Relaxed structures: In0.25Ga0.75As0.3125P0.6875/In0.375Al0.625As0.125P0.875 on GaAs(001)

Each layer is strained to the substrate's lattice, and an alloy is one quasirandom cell.

A superlattice of the two layers (Al15As10Ga17In16P38), relaxed in r2SCAN:
96
Lattice="7.9917 0 0 0 7.9917 0 0 0 33.6215" pbc="T T T"
In 0.096 0.014 0.637
Ga 3.889 0.009 0.693
Ga 0.058 3.99 0.706
Ga 3.94 3.987 0.724
P 5.999 3.99 1.92
As 5.907 0.005 2.005
P 1.997 3.985 2.141
P 2.076 0.013 2.212
Ga 2.013 2.014 3.533
In 5.986 2.065 3.524
In 5.98 5.927 3.516
Ga 2.015 5.98 3.494
P 0.092 2.01 4.937
P 0.109 5.979 4.898
P 3.887 5.972 4.935
P 3.908 2.019 4.958
Ga 0.055 4.012 6.247
Ga 0.01 7.972 6.206
Ga 3.985 7.983 6.229
Ga 3.942 4.004 6.262
P 5.99 4.076 7.489
P 6.002 7.91 7.507
P 2.001 3.991 7.624
As 1.986 0.011 7.654
Ga 5.98 5.979 8.898
In 6.019 2.009 8.964
Ga 1.967 2.07 9.005
Ga 2.004 5.93 8.962
As 7.987 5.902 10.316
P 0.1 2.102 10.41
As 3.988 5.979 10.377
As 3.895 2.004 10.472
In 0.094 0.019 11.823
Ga 0.043 3.982 11.822
Ga 3.9 7.966 11.824
Ga 3.97 4.013 11.851
P 6.007 3.992 13.071
As 5.889 0.001 13.18
P 2.005 4.015 13.229
P 2.108 7.975 13.358
Ga 2.042 2.037 14.609
Ga 2.032 5.955 14.645
In 5.96 2.073 14.692
In 5.973 5.917 14.692
P 0.132 2.007 15.991
P 0.126 5.983 16.025
P 3.866 2.115 16.114
P 3.878 5.876 16.128
In 0.092 0.012 17.531
In 3.919 0.006 17.531
Al 3.896 3.988 17.542
In 0.098 3.982 17.554
As 5.888 3.979 18.959
As 6.002 0.018 19.077
P 2.114 3.982 19.081
P 2.005 0.014 19.174
Al 2.035 2.024 20.441
Al 2.033 5.97 20.387
Al 5.97 5.959 20.389
Al 5.968 2.035 20.45
P 0.004 5.881 21.627
P 0.006 2.105 21.712
P 4.002 5.993 21.737
P 4.001 1.999 21.821
Al 0.002 4.033 23.089
Al 4 4.034 23.095
Al 4.002 7.953 23.102
In 7.99 7.953 23.095
P 2.001 4.101 24.394
P 5.995 4.099 24.403
P 2.109 7.89 24.502
P 5.885 7.892 24.516
In 2.031 2.031 25.863
In 5.957 2.032 25.883
Al 2.026 5.962 25.865
Al 5.964 5.961 25.878
P 0.005 5.989 27.137
P 3.987 5.882 27.247
P 0.006 1.991 27.331
P 3.985 2.095 27.442
Al 3.955 4.036 28.749
In 0.02 4.042 28.769
In 0.029 7.934 28.771
In 3.968 7.937 28.773
P 2.106 4.024 30.208
As 5.87 4.026 30.257
P 1.998 7.972 30.349
As 5.995 7.97 30.39
Al 2.027 2.046 31.549
Al 2.028 5.952 31.595
Al 5.957 2.043 31.687
Al 5.957 5.955 31.741
P 0.044 2.13 32.861
P 0.047 5.869 32.899
P 3.937 2.01 32.983
P 3.934 5.983 33.021
